Relaxed point defects in Cs4TaPV2N8 (I-42d)

Each is one defect in a periodic cell, named by the atoms that it adds and removes. Nearby atoms may have rearranged, and its site needn't be the most stable one. Unless it was free, the lattice is the bulk crystal's, which may come from another functional.

N in place of one Ta atom (Cs16N33P4Ta3V8, charge -2), loosely relaxed in r2SCAN+rVV10:
64
Lattice="4.1307 -4.1307 8.2433 -4.1307 4.1307 8.2433 -8.2614 -8.2614 0" pbc="T T T"
N -4.996 -5.212 0.898
N -3.218 -3.053 0.882
N -7.489 -7.267 1.029
N -1.071 -0.596 1.045
V -6.153 -6.325 1.929
V -2.117 -1.874 1.918
N -7.087 -5.15 2.931
N -1.009 -2.912 2.957
N -5.171 -7.386 3.135
N -3.285 -1.061 3.06
Cs -8.197 -8.306 4.107
P -4.233 -8.332 4.132
Cs -4.134 -4.118 4.148
Ta 0.039 -4.078 4.141
P -4.073 -0.011 4.066
N -3.003 0.795 4.946
N -3.186 -7.395 5.018
N -5.106 -0.851 5.034
N -1.105 -5.312 5.11
N -5.101 -9.232 5.206
N -9.19 -5.25 5.242
N -7.178 -2.88 5.152
N 1.117 -3.092 5.398
V -2.099 -6.438 6.129
Cs -2.079 -1.955 6.141
Cs -6.177 -6.365 6.167
V -6.155 -1.815 6.151
V -2.026 1.804 6.17
V -6.05 -10.271 6.437
N -3.158 -5.389 7.138
N -5.088 -2.909 7.113
N -3.039 2.68 7.12
N -1.04 -7.425 7.232
N -0.914 0.732 7.226
N -7.204 -0.838 7.26
N -7.145 -9.212 7.388
N -5.061 -11.306 7.591
Cs -8.23 -4.121 8.035
Cs -0.04 -4.154 8.106
Ta -4.141 -4.143 8.234
P 0.029 -0.052 8.254
Cs -4.129 -8.209 8.416
Cs -4.107 -0.092 8.382
N -4.534 -11.896 8.728
N -7.403 -7.272 9.221
N -0.842 -1.074 9.2
N -5.417 -5.09 9.31
N -2.916 -3.145 9.326
Cs -10.366 -6.058 10.021
V -6.454 -6.189 10.307
Cs -1.9 -6.182 10.297
Cs -6.39 -2.117 10.34
V -1.837 -2.078 10.311
Cs 1.944 -2.021 10.402
N -5.346 -7.211 11.267
N -2.91 -0.991 11.283
N -7.489 -5.19 11.394
N -0.85 -3.131 11.368
Ta -4.108 -8.238 12.339
Cs -4.092 -4.103 12.316
Cs -8.325 -8.183 12.43
Cs -6.312 -6.187 14.502
Cs -1.809 -2.062 14.544
P -4.116 -4.123 16.467

N in place of one Ta atom (Cs16N33P4Ta3V8, charge -4), loosely relaxed in r2SCAN+rVV10:
64
Lattice="4.1307 -4.1307 8.2433 -4.1307 4.1307 8.2433 -8.2614 -8.2614 0" pbc="T T T"
N -7.193 -6.876 0.714
N -3.266 -3.054 0.812
N -4.86 -5.141 0.992
N -1.368 -1.017 1.306
V -6.036 -6.187 1.88
V -2.268 -2.124 2.118
N -7.077 -5.097 2.891
N -5.065 -7.328 3.044
N -1.058 -3.185 3.089
N -3.401 -1.278 3.335
P -4.244 -8.298 4.045
Cs 0.004 -0.025 3.985
P -4.104 -0.069 4.143
Cs -4.148 -4.19 4.228
N -5.255 -9.134 5.005
N -3.187 -7.45 5.005
N -3.045 0.783 5.004
N -7.18 -2.9 5.138
N -1.037 -5.468 5.192
N -9.106 -5.369 5.203
N -5.214 -0.738 5.155
N 1.168 -3.213 5.41
V -2.13 -6.496 6.144
Cs -6.223 -6.386 6.153
Cs -2.022 -2.001 6.154
V -6.19 -1.815 6.177
V -2.019 1.805 6.166
V -6.076 -10.152 6.298
N -3.204 -5.387 7.093
N -5.091 -2.879 7.147
N -2.982 2.799 7.067
N -7.275 -0.865 7.232
N -4.819 -10.915 7.335
N -7.184 -9.164 7.342
N -1.146 -7.506 7.272
N -1.022 0.728 7.318
Cs -8.244 -4.082 8.013
Cs 0.028 -4.194 8.133
Ta -4.148 -4.156 8.227
P 0.004 -0.06 8.264
Cs -4.184 -8.146 8.426
Cs -4.096 -0.154 8.459
N -4.35 -11.041 8.577
N -7.43 -7.278 9.222
N -0.8 -1.128 9.22
N -5.411 -5.118 9.309
N -2.89 -3.211 9.313
Cs -10.503 -5.922 9.961
V -6.462 -6.207 10.302
Cs -1.905 -6.214 10.303
V -1.796 -2.158 10.308
Cs -6.372 -2.131 10.351
Cs 1.908 -2.117 10.405
N -5.389 -7.243 11.299
N -0.797 -3.231 11.327
N -2.854 -1.115 11.299
N -7.47 -5.208 11.377
Ta -4.105 -8.252 12.326
Cs -4.043 -4.096 12.313
Ta -4.038 -0.096 12.444
Cs -0.115 0.097 12.418
Cs -6.265 -6.124 14.401
Cs -1.702 -1.984 14.749
P -4.125 -4.11 16.454

N in place of one Ta atom (Cs16N33P4Ta3V8, charge -6), loosely relaxed in r2SCAN+rVV10:
64
Lattice="4.1307 -4.1307 8.2433 -4.1307 4.1307 8.2433 -8.2614 -8.2614 0" pbc="T T T"
N -3.084 -2.779 0.521
N -6.262 -7.041 0.947
N -4.578 -4.786 1.372
N -1.256 -0.921 1.595
V -5.719 -6.026 2.123
V -2.291 -2.092 2.105
N -7.144 -5.08 2.929
N -1.294 -3.392 2.989
N -3.514 -1.341 3.302
N -4.774 -6.978 3.393
Cs -8.228 -8.044 3.96
P -4.116 -0.096 4.134
Cs -4.025 -4.154 4.363
N -5.329 -9.109 4.852
N -2.968 0.696 4.952
N -3.046 -7.757 5.207
N -1.027 -5.593 5.213
N -7.22 -2.868 5.186
N -5.22 -0.721 5.198
N -9.089 -5.394 5.272
N 0.9 -3.15 5.256
V -6.413 -10.007 6.066
V -2.118 1.849 6.145
V -2.052 -6.645 6.23
Cs -6.083 -6.378 6.176
Cs -2.018 -1.92 6.16
V -6.165 -1.843 6.225
N -3.223 2.898 6.785
N -7.528 -8.896 7.043
N -5.054 -2.98 7.114
N -5.411 -10.87 7.238
N -3.139 -5.523 7.164
N -1.071 -7.67 7.334
N -7.162 -0.959 7.434
N -1.342 0.922 7.584
Cs -8.088 -4.202 8.013
N -4.692 -11.237 8.147
Cs 0.087 -4.171 8.066
Ta -4.09 -4.231 8.219
P -0.151 0.05 8.229
P -8.101 0.087 8.309
Cs -4.153 -8.357 8.432
Cs -4.161 -0.094 8.426
N -7.454 -7.267 9.177
N -0.801 -1.128 9.199
N -5.33 -5.185 9.329
N -2.843 -3.247 9.284
Cs -10.709 -5.705 9.83
Cs -1.918 -6.255 10.27
V -6.475 -6.222 10.283
Cs -6.262 -2.235 10.342
V -1.797 -2.168 10.286
Cs 1.883 -2.056 10.356
N -7.501 -5.107 11.255
N -2.906 -1.15 11.252
N -5.464 -7.259 11.351
N -0.784 -3.203 11.356
Cs -0.309 0.291 12.227
Cs -4.128 -4.259 12.337
Ta -4.14 -8.248 12.367
P -8.284 -4.155 12.352
Ta -4.176 -0.181 12.353
Cs -1.802 -2.001 14.464
Cs -6.463 -6.463 14.601

N in place of one Ta atom (Cs16N33P4Ta3V8, charge -1, atomic moments summing to 0.8 μB), loosely relaxed in r2SCAN+rVV10:
64
Lattice="4.1307 -4.1307 8.2433 -4.1307 4.1307 8.2433 -8.2614 -8.2614 0" pbc="T T T"
N -4.996 -5.212 0.905
N -3.209 -3.057 0.89
N -7.506 -7.282 1.011
N -1.05 -0.586 1.024
V -6.144 -6.303 1.942
V -2.139 -1.885 1.924
N -7.063 -5.163 2.933
N -1.036 -2.918 2.953
N -3.267 -1.036 3.032
N -5.164 -7.381 3.117
Cs -8.204 -8.295 4.103
P -4.228 -8.322 4.13
Ta 0.031 -4.074 4.137
P -4.083 -0.01 4.071
Cs -4.129 -4.12 4.165
N -3.007 0.783 4.948
N -3.191 -7.388 5.024
N -5.103 -0.88 5.018
N -1.094 -5.307 5.119
N -5.117 -9.221 5.199
N -9.201 -5.252 5.23
N -7.191 -2.892 5.166
N 1.111 -3.058 5.387
V -2.096 -6.434 6.136
Cs -2.076 -1.964 6.147
Cs -6.19 -6.351 6.166
V -6.158 -1.822 6.156
V -2.025 1.799 6.168
V -6.067 -10.249 6.418
N -3.15 -5.382 7.141
N -5.097 -2.913 7.118
N -3.035 2.669 7.122
N -1.034 -7.423 7.238
N -0.896 0.723 7.211
N -7.208 -0.84 7.26
N -7.125 -9.223 7.406
N -5.047 -11.323 7.583
Cs -8.238 -4.134 8.042
Cs -0.043 -4.155 8.107
Ta -4.141 -4.142 8.24
P 0.029 -0.047 8.259
Cs -4.127 -8.203 8.401
Cs -4.109 -0.083 8.385
N -4.527 -11.909 8.703
N -7.397 -7.276 9.223
N -0.836 -1.074 9.202
N -5.412 -5.098 9.316
N -2.919 -3.134 9.329
Cs -10.361 -6.08 10.042
V -6.452 -6.19 10.312
Cs -1.91 -6.181 10.296
Cs -6.367 -2.116 10.333
V -1.839 -2.073 10.314
Cs 1.936 -2.013 10.412
N -5.339 -7.212 11.271
N -2.908 -0.979 11.288
N -7.486 -5.193 11.406
N -0.856 -3.131 11.374
Ta -4.11 -8.238 12.345
Cs -4.103 -4.099 12.311
Cs -8.32 -8.185 12.443
Cs -6.307 -6.184 14.499
Cs -1.826 -2.071 14.533
P -4.117 -4.124 16.467

N in place of one Ta atom (Cs16N33P4Ta3V8, charge -3, atomic moments summing to 0.8 μB), loosely relaxed in r2SCAN+rVV10:
64
Lattice="4.1307 -4.1307 8.2433 -4.1307 4.1307 8.2433 -8.2614 -8.2614 0" pbc="T T T"
N -7.145 -7.059 0.672
N -3.281 -3.112 0.878
N -5.007 -5.113 0.965
N -1.509 -0.914 1.303
V -6.073 -6.213 1.919
V -2.303 -2.087 2.128
N -7.141 -5.19 2.915
N -5.093 -7.37 3.014
N -0.997 -3.091 3.078
N -3.463 -1.316 3.367
Cs 0.011 -0.063 3.981
P -4.226 -8.286 4.055
Cs -4.175 -4.186 4.222
P -4.139 -0.072 4.157
N -3.187 -7.383 4.974
N -3.048 0.76 4.997
N -5.21 -9.113 5.055
N -7.188 -2.926 5.14
N -1.038 -5.399 5.164
N -9.237 -5.271 5.236
N -5.278 -0.705 5.169
N 1.199 -3.157 5.411
Cs -6.264 -6.367 6.146
V -2.124 -6.435 6.124
Cs -2.056 -2.019 6.136
V -6.228 -1.807 6.189
V -2.015 1.744 6.189
V -6.025 -10.186 6.309
N -3.201 -5.335 7.073
N -0.851 0.631 7.142
N -4.681 -11.073 7.247
N -5.11 -2.857 7.151
N -2.981 2.569 7.229
N -1.127 -7.433 7.261
N -7.344 -0.902 7.262
N -7.046 -9.243 7.436
Cs -8.319 -4.107 8.026
Cs -0.032 -4.197 8.125
P -0.039 -8.232 8.225
Ta -4.155 -4.126 8.225
P 0.067 -0.092 8.24
Cs -4.171 -8.088 8.403
Cs -4.097 -0.117 8.444
N -4.245 -10.93 8.493
N -7.428 -7.261 9.199
N -0.791 -1.116 9.192
N -5.419 -5.098 9.298
N -2.901 -3.171 9.317
Cs -10.354 -6.089 10.06
V -6.463 -6.193 10.29
Cs -1.943 -6.195 10.329
Cs -6.409 -2.083 10.326
V -1.789 -2.129 10.306
Cs 1.946 -2.145 10.399
N -5.367 -7.221 11.266
N -0.803 -3.217 11.327
N -2.838 -1.062 11.285
N -7.466 -5.205 11.39
Ta -4.146 -8.258 12.338
Cs -4.044 -4.036 12.306
Ta -4.026 -0.04 12.426
Cs -8.252 -8.242 12.473
Cs -6.221 -6.05 14.371
Cs -1.726 -1.982 14.776

N in place of one Ta atom (Cs16N33P4Ta3V8, charge -5, atomic moments summing to 0.8 μB), loosely relaxed in r2SCAN+rVV10:
64
Lattice="4.1307 -4.1307 8.2433 -4.1307 4.1307 8.2433 -8.2614 -8.2614 0" pbc="T T T"
P -3.979 -4.039 0.066
N -3.087 -2.782 0.531
N -6.307 -6.983 0.874
N -4.589 -4.786 1.37
N -1.324 -0.851 1.607
V -5.739 -6.034 2.093
V -2.308 -2.071 2.11
N -7.145 -5.085 2.914
N -1.266 -3.349 2.978
N -4.829 -7.053 3.347
N -3.543 -1.359 3.316
Cs -8.225 -8.082 3.99
P -4.127 -0.101 4.143
Cs -4.039 -4.173 4.351
N -5.273 -9.13 4.927
N -2.969 0.695 4.947
N -3.049 -7.704 5.183
N -1.036 -5.557 5.214
N 0.913 -3.12 5.247
N -7.219 -2.867 5.182
N -5.225 -0.714 5.22
N -9.086 -5.396 5.251
V -6.387 -10.005 6.089
V -2.107 1.844 6.136
V -2.053 -6.617 6.225
Cs -6.098 -6.379 6.188
Cs -2.018 -1.932 6.164
V -6.174 -1.843 6.229
N -3.198 2.897 6.789
N -7.487 -8.957 7.113
N -5.052 -2.969 7.118
N -5.361 -10.952 7.219
N -3.151 -5.52 7.173
N -1.075 -7.645 7.328
N -7.186 -0.963 7.425
N -1.296 0.912 7.556
Cs -8.104 -4.191 8.024
N -4.672 -11.378 8.106
Cs 0.048 -4.176 8.079
Ta -4.097 -4.224 8.227
P -0.14 0.041 8.253
Cs -4.144 -8.394 8.412
Cs -4.158 -0.091 8.427
N -7.436 -7.272 9.189
N -0.811 -1.117 9.223
N -5.349 -5.17 9.336
N -2.851 -3.24 9.29
Cs -10.746 -5.663 9.788
Cs -1.937 -6.27 10.274
V -6.465 -6.226 10.293
V -1.806 -2.165 10.301
Cs -6.272 -2.22 10.357
Cs 1.88 -2.076 10.358
N -5.45 -7.271 11.33
N -7.485 -5.145 11.297
N -2.915 -1.149 11.262
N -0.802 -3.207 11.366
Cs -0.306 0.273 12.239
Cs -4.091 -4.216 12.333
Ta -4.126 -8.254 12.357
P -8.28 -4.16 12.355
Ta -4.171 -0.15 12.356
Cs -6.364 -6.377 14.513
Cs -1.802 -1.983 14.484

N in place of one V atom (Cs16N33P4Ta4V7, charge -2), loosely relaxed in r2SCAN+rVV10:
64
Lattice="4.1307 -4.1307 8.2433 -4.1307 4.1307 8.2433 -8.2614 -8.2614 0" pbc="T T T"
Ta -8.262 -8.223 0.049
N -3.001 -2.846 0.672
N -4.561 -4.966 1.012
N -7.455 -6.789 1.074
N -0.816 -1.082 1.313
N -6.751 -6.106 1.926
V -2.192 -2.035 2.027
N -7.36 -5.252 2.688
N -1.401 -3.277 3.031
N -3.211 -0.9 3.035
N -5.115 -7.409 3.574
Cs -8.034 -8.147 4.022
Cs -4.306 -4.565 4.086
Ta -0.048 -4.131 4.102
P -4.145 -8.362 4.306
N -5.074 -0.903 4.938
N -7.171 -2.97 5.077
N 0.905 -2.801 5.116
N -3.119 0.894 5.072
N -2.97 -7.603 5.217
N -9.24 -5.354 5.163
N -0.987 -5.375 5.189
N -4.933 -9.406 5.354
Cs -2.155 -1.974 6.007
V -6.106 -1.876 6.066
V -6.234 -10.211 6.244
V -2.002 -6.483 6.213
V -2.049 1.868 6.179
Cs -6.436 -6.09 6.419
N -5.037 -2.937 7.058
N -7.046 -0.762 7.101
N -0.85 -7.364 7.217
N -3.104 -5.435 7.244
N 2.796 -3.283 7.204
N -1.013 0.826 7.225
N -3.014 3.013 7.17
N -7.213 -9.126 7.334
Cs -0.076 -4.142 8.063
Ta -4.124 -4.153 8.241
P -0.011 -0.003 8.233
P -8.037 0.063 8.181
Cs -4.246 -8.177 8.29
Cs -4.119 -0.002 8.319
Cs -8.607 -3.714 8.722
N -7.469 -7.219 9.208
N -0.894 -1.016 9.163
N -5.429 -5.063 9.34
N -2.911 -3.138 9.335
Cs -1.796 -6.34 10.231
V -6.472 -6.166 10.321
Cs 1.88 -2.068 10.278
V -1.853 -2.045 10.289
Cs -10.216 -6.299 10.386
Cs -6.18 -2.1 10.388
N -2.928 -0.966 11.242
N -5.36 -7.224 11.293
N -0.842 -3.036 11.399
N -7.419 -5.25 11.499
Cs -4.045 -4.217 12.19
Ta -4.141 -8.299 12.266
P 0.041 -4.097 12.293
Cs -8.187 -8.218 12.572
Cs -2.039 -2.146 14.315
Cs -6.027 -6.054 14.486

N in place of one V atom (Cs16N33P4Ta4V7, charge -4), loosely relaxed in r2SCAN+rVV10:
64
Lattice="4.1307 -4.1307 8.2433 -4.1307 4.1307 8.2433 -8.2614 -8.2614 0" pbc="T T T"
Ta -8.266 -8.225 0.093
N -2.898 -2.722 0.54
N -7.484 -6.8 1.056
N -4.18 -4.984 1.094
N -0.713 -1.111 1.462
N -6.826 -5.769 1.618
V -2.135 -2.008 2.013
N -7.419 -5.211 2.696
N -3.215 -0.838 2.948
N -1.488 -3.312 3.068
N -5.121 -7.386 3.64
Cs -7.973 -8.068 4.006
Cs -4.287 -4.631 4.098
Ta -0.093 -4.157 4.11
P -4.155 -8.38 4.333
N -5.045 -0.962 4.852
N -7.172 -2.971 5.068
N 0.867 -2.856 5.126
N -3.157 0.888 5.058
N -9.292 -5.368 5.156
N -0.966 -5.447 5.221
N -2.951 -7.661 5.258
N -4.931 -9.457 5.354
V -6.075 -1.887 6.021
Cs -2.151 -1.933 5.978
V -2.079 1.876 6.169
V -6.255 -10.238 6.263
V -1.973 -6.546 6.258
Cs -6.551 -5.978 6.457
N -5.008 -2.956 7.029
N -6.979 -0.703 7.005
N -1.054 0.821 7.231
N -3.057 3.032 7.167
N -7.251 -9.111 7.307
N -0.853 -7.437 7.304
N -3.084 -5.475 7.271
N 2.723 -3.247 7.3
Cs -0.116 -4.155 8.073
Ta -4.122 -4.176 8.229
P -0.041 0.001 8.219
P -7.875 0.086 8.198
Cs -4.346 -8.161 8.266
Cs -4.154 0.009 8.308
Cs -8.693 -3.634 8.916
N -7.509 -7.212 9.194
N -0.915 -1.019 9.159
N -5.437 -5.074 9.319
N -2.932 -3.149 9.332
Cs -1.749 -6.516 10.17
V -6.497 -6.169 10.312
Cs 1.891 -2.075 10.275
V -1.881 -2.041 10.28
Cs -1.98 1.919 10.408
Cs -6.092 -2.22 10.497
N -2.971 -0.966 11.224
N -5.408 -7.217 11.259
N -0.876 -3.016 11.396
N -7.469 -5.221 11.469
Cs -3.973 -4.3 12.196
P 0.044 -4.096 12.246
Ta -4.163 -8.293 12.25
Cs -8.149 -8.191 12.585
Cs -2.005 -2.106 14.265
Cs -5.992 -6.061 14.589

N in place of one V atom (Cs16N33P4Ta4V7, charge -1, atomic moments summing to 0.7 μB), loosely relaxed in r2SCAN+rVV10:
64
Lattice="4.1307 -4.1307 8.2433 -4.1307 4.1307 8.2433 -8.2614 -8.2614 0" pbc="T T T"
Ta -8.248 -8.222 0.045
N -3.074 -2.907 0.732
N -7.35 -6.857 1.1
N -4.553 -4.852 1.18
N -0.969 -1.038 1.242
N -6.715 -6.027 1.85
V -2.218 -2.039 2.06
N -7.333 -5.274 2.674
N -1.332 -3.238 3.033
N -3.236 -0.965 3.107
N -5.099 -7.366 3.462
Cs -8.057 -8.163 3.986
Cs -4.277 -4.464 4.138
Ta -0.023 -4.144 4.113
P -4.157 -8.322 4.233
N -5.115 -0.875 4.996
N -7.175 -2.98 5.091
N 0.94 -2.832 5.136
N -3.12 0.887 5.088
N -3 -7.559 5.173
N -9.217 -5.366 5.173
N -0.975 -5.389 5.209
N -4.988 -9.322 5.289
Cs -2.142 -1.957 6.051
V -6.141 -1.876 6.094
V -6.221 -10.176 6.226
V -2.034 -6.473 6.199
V -2.039 1.861 6.189
Cs -6.378 -6.157 6.382
N -5.076 -2.924 7.093
N -7.137 -0.796 7.142
N -0.946 -7.439 7.243
N -3.136 -5.424 7.206
N 2.932 -3.19 7.165
N -1.007 0.818 7.233
N -3.005 2.987 7.2
N -7.208 -9.124 7.332
Cs -0.027 -4.135 8.068
Ta -4.13 -4.145 8.238
P -0.006 -0.009 8.24
P -8.09 0.081 8.173
Cs -4.223 -8.188 8.294
Cs -4.13 -0.02 8.355
Cs -8.476 -3.776 8.533
N -7.456 -7.228 9.212
N -0.874 -1.035 9.172
N -5.41 -5.083 9.34
N -2.901 -3.143 9.328
Cs -1.851 -6.267 10.254
V -6.46 -6.179 10.314
V -1.84 -2.064 10.293
Cs 1.885 -2.08 10.295
Cs -10.192 -6.273 10.354
Cs -6.227 -2.133 10.424
N -5.348 -7.253 11.288
N -2.912 -0.987 11.255
N -0.831 -3.071 11.396
N -7.405 -5.25 11.491
Cs -4.036 -4.212 12.205
Ta -4.129 -8.31 12.264
P 0.03 -4.109 12.334
Cs -8.211 -8.26 12.535
Cs -6.132 -6.056 14.386
Cs -2.007 -2.167 14.358

N in place of one V atom (Cs16N33P4Ta4V7, charge -3, atomic moments summing to 0.7 μB), loosely relaxed in r2SCAN+rVV10:
64
Lattice="4.1307 -4.1307 8.2433 -4.1307 4.1307 8.2433 -8.2614 -8.2614 0" pbc="T T T"
N -2.951 -2.785 0.605
N -4.432 -4.947 1.05
N -7.507 -6.801 1.05
N -0.773 -1.089 1.385
N -6.767 -6.066 1.881
V -2.163 -2.021 2.015
N -7.411 -5.259 2.712
N -1.439 -3.306 3.029
N -3.216 -0.882 3.004
N -5.12 -7.409 3.628
Cs -8.006 -8.094 4.007
Cs -4.305 -4.601 4.081
Ta -0.066 -4.131 4.097
P -4.142 -8.38 4.329
N -5.065 -0.917 4.908
N -7.163 -2.968 5.065
N 0.883 -2.789 5.094
N -3.13 0.894 5.064
N -2.947 -7.629 5.229
N -0.979 -5.391 5.195
N -9.27 -5.349 5.165
N -4.91 -9.445 5.372
Cs -2.152 -1.952 5.982
V -6.09 -1.881 6.045
V -6.243 -10.232 6.25
V -1.987 -6.502 6.225
V -2.052 1.873 6.175
Cs -6.496 -6.033 6.449
N -5.017 -2.944 7.041
N -7.02 -0.751 7.071
N -0.841 -7.379 7.243
N 2.721 -3.312 7.219
N -1.019 0.815 7.221
N -3.03 3.018 7.182
N -7.215 -9.125 7.33
N -3.094 -5.456 7.256
Cs -0.102 -4.144 8.056
Ta -4.12 -4.161 8.233
P -0.015 -0.004 8.225
P -7.971 0.082 8.187
Ta -4.153 -12.36 8.291
Cs -4.259 -8.18 8.283
Cs -4.125 0.015 8.299
Cs -8.682 -3.647 8.861
N -7.482 -7.215 9.199
N -0.895 -1.017 9.164
N -5.427 -5.062 9.334
N -2.917 -3.14 9.333
Cs -1.766 -6.389 10.217
V -6.482 -6.165 10.314
Cs 1.884 -2.078 10.281
V -1.86 -2.042 10.285
Cs -6.135 -2.131 10.407
Cs -1.97 1.937 10.39
N -2.941 -0.962 11.234
N -5.39 -7.217 11.28
N -0.854 -3.029 11.395
N -7.44 -5.239 11.487
Cs -4.008 -4.238 12.191
Ta -4.152 -8.292 12.257
P 0.048 -4.094 12.275
Cs -8.173 -8.214 12.577
Cs -2.034 -2.137 14.285
Cs -5.993 -6.056 14.516

N in place of one V atom (Cs16N33P4Ta4V7, charge +1, atomic moments summing to 0.7 μB), loosely relaxed in r2SCAN+rVV10:
64
Lattice="4.1307 -4.1307 8.2433 -4.1307 4.1307 8.2433 -8.2614 -8.2614 0" pbc="T T T"
Ta -8.145 -8.166 0.117
N -5.214 -5.435 0.798
N -7.015 -6.806 1.092
N -3.374 -3.202 1.07
N -1.116 -1.034 1.143
N -6.359 -5.703 1.497
V -2.295 -2.072 2.094
N -6.837 -4.992 2.513
N -1.266 -3.141 3.085
N -3.267 -1.014 3.207
N -4.88 -7.318 3.362
Ta -8.119 -4.217 3.927
Cs -8.116 -8.26 3.979
Cs -4.19 -4.196 4.194
Ta -0.017 -4.157 4.151
P -4.139 0.027 4.159
N -9.137 -5.411 5.058
N -7.173 -2.989 5.088
N -5.203 -0.798 5.114
N -3.128 0.906 5.127
N -5.069 -9.286 5.196
N -3.056 -7.517 5.178
N -0.971 -5.418 5.247
N 1.006 -2.943 5.239
Cs -2.086 -1.929 6.14
V -6.19 -10.179 6.246
V -2.085 -6.425 6.234
Cs -6.241 -6.293 6.219
V -6.249 -1.849 6.175
V -2.006 1.893 6.167
N -3.186 -5.312 7.11
N -5.173 -2.886 7.139
N -5.155 -11.307 7.246
N -11.229 -5.206 7.206
N -0.978 0.863 7.23
N -7.214 -9.144 7.319
N -7.379 -0.921 7.334
N -1.131 -7.399 7.416
Cs 0.002 -4.104 8.117
P -8.252 -8.266 8.23
Cs -4.221 -8.197 8.246
Cs -8.319 -4.067 8.209
Ta -4.155 -4.101 8.245
P -0.101 -8.284 8.295
Cs -4.134 -0.002 8.375
N -7.408 -7.233 9.194
N -0.875 -0.998 9.182
N -2.908 -3.103 9.318
N -5.382 -5.1 9.351
Cs -10.167 -6.299 10.322
V -6.403 -6.23 10.309
Cs -1.953 -6.052 10.291
Cs -6.395 -2.07 10.345
Cs 1.91 -2.07 10.315
V -1.834 -2.048 10.309
N -5.254 -7.318 11.221
N -2.923 -0.986 11.261
N -0.84 -3.094 11.406
N -7.387 -5.302 11.494
Cs -4.126 -4.107 12.245
P -8.202 -4.261 12.482
Cs 0.019 -0.053 12.565
Cs -6.111 -6.163 14.366
Cs -2.07 -2.183 14.514

Cs in place of one N atom (Cs17N31P4Ta4V8, charge +2, atomic moments summing to 1.5 μB), loosely relaxed in r2SCAN+rVV10:
64
Lattice="4.1307 -4.1307 8.2433 -4.1307 4.1307 8.2433 -8.2614 -8.2614 0" pbc="T T T"
Cs -4.876 -5.484 0.881
N -3.388 -3.004 0.941
N -1.209 -1.126 1.026
N -7.276 -7.241 1.228
V -2.282 -2.078 2.057
V -6.694 -6.577 2.766
N -6.922 -4.813 2.955
N -1.25 -3.215 3
N -3.215 -1.011 3.147
N -5.237 -7.355 3.395
P -4.089 -0.005 4.079
P -4.169 -8.326 4.166
Cs -0.251 -0.312 4.177
Cs -4.187 -4.073 4.271
N -3.146 -7.415 5.048
N -5.104 -0.909 4.993
N -5.09 -9.237 5.145
N -9.165 -5.431 5.12
N -3.099 0.853 5.069
N -1.029 -5.395 5.201
N 0.967 -2.915 5.202
N -7.35 -2.827 5.317
V -2.173 -6.361 6.132
V -6.185 -1.74 6.15
V -2.013 1.824 6.138
V -6.202 -10.158 6.208
Cs -6.165 -6.419 6.227
Cs -2.175 -2.008 6.314
N -3.254 -5.259 7.037
N -7.131 -0.459 7.049
N -5.16 -11.279 7.129
N -3.01 2.958 7.121
N -0.991 0.821 7.24
N -7.202 -9.146 7.319
N -1.213 -7.382 7.338
N -5.243 -2.781 7.26
Cs -8.249 -4.409 8.024
Cs 0.057 -4.081 8.056
Ta -4.188 -4.078 8.227
P 0.012 -0.018 8.237
Ta -4.138 4.072 8.226
Cs -4.216 -8.249 8.42
Cs -4.152 0.044 8.364
N -7.417 -7.24 9.2
N -0.862 -1.032 9.177
N -5.37 -5.125 9.322
N -2.922 -3.123 9.317
Cs -1.957 -6.023 10.233
Cs -10.263 -6.224 10.307
V -6.435 -6.171 10.292
V -1.831 -2.07 10.284
Cs 1.939 -2.111 10.316
Cs -6.105 -2.177 10.447
N -5.377 -7.182 11.329
N -2.901 -1.02 11.274
N -7.466 -5.106 11.351
N -0.82 -3.119 11.366
Cs -8.176 -8.155 12.3
Cs -4.031 -4.145 12.3
Ta -4.118 -8.184 12.38
Ta -4.139 -0.025 12.362
Cs -1.692 -1.965 14.098
Cs -6.3 -6.07 14.24
P -3.753 -3.293 15.88

Cs in place of one N atom (Cs17N31P4Ta4V8, charge +4), loosely relaxed in r2SCAN+rVV10:
64
Lattice="4.1307 -4.1307 8.2433 -4.1307 4.1307 8.2433 -8.2614 -8.2614 0" pbc="T T T"
N -3.407 -2.98 0.92
N -1.166 -1.169 0.916
Cs -5.057 -5.646 0.963
N -7.459 -7.227 1.497
V -2.236 -2.035 2.027
N -6.942 -4.809 2.913
N -1.216 -3.131 2.978
V -7.037 -6.567 3.067
N -3.157 -0.941 3.106
N -5.491 -7.278 3.52
P -4.276 -8.263 4.141
Cs -4.175 -4.136 4.226
Cs -0.205 -0.391 4.202
N -8.941 -5.606 4.939
N -3.237 -7.341 5.004
N -5.049 -0.905 4.989
N -5.123 -9.224 5.138
N -1.101 -5.349 5.136
N -3.086 0.909 5.074
N 0.994 -2.96 5.238
N -7.319 -2.81 5.273
V -2.156 -6.381 6.078
V -6.096 -1.812 6.108
V -1.955 1.859 6.096
V -6.197 -10.161 6.233
Cs -6.093 -6.401 6.324
Cs -2.181 -2.044 6.317
N -1.028 -7.448 7.141
N -3.148 -5.357 7.132
N -11.127 -5.142 7.061
N -5.149 -2.9 7.145
N -5.109 -11.224 7.191
N -6.968 -0.566 7.181
N -0.991 0.844 7.208
N -7.214 -9.141 7.318
Cs -8.152 -4.398 7.932
Cs 0.05 -4.108 8.06
Ta -12.338 -4.148 8.248
Ta -4.144 -4.136 8.239
P -0.003 -0.007 8.233
Cs -4.083 0.051 8.336
Cs -4.178 -8.264 8.462
N -7.44 -7.217 9.194
N -0.902 -1.007 9.158
N -5.375 -5.133 9.34
N -2.924 -3.13 9.326
Cs -10.268 -6.194 10.276
V -6.499 -6.127 10.301
Cs -1.911 -6.027 10.265
V -1.839 -2.062 10.285
Cs 1.876 -2.074 10.281
Cs -6.066 -2.143 10.354
N -7.595 -4.981 11.262
N -2.923 -1.026 11.274
N -5.474 -7.144 11.384
N -0.826 -3.096 11.388
Cs -8.262 -8.169 12.325
Ta -4.127 -8.145 12.343
Cs -4.019 -4.12 12.3
P 0.073 -4.101 12.312
Ta -4.138 -0.005 12.348
Cs -6.34 -6.008 14.2
Cs -1.779 -1.993 14.194
P -3.742 -3.57 15.998
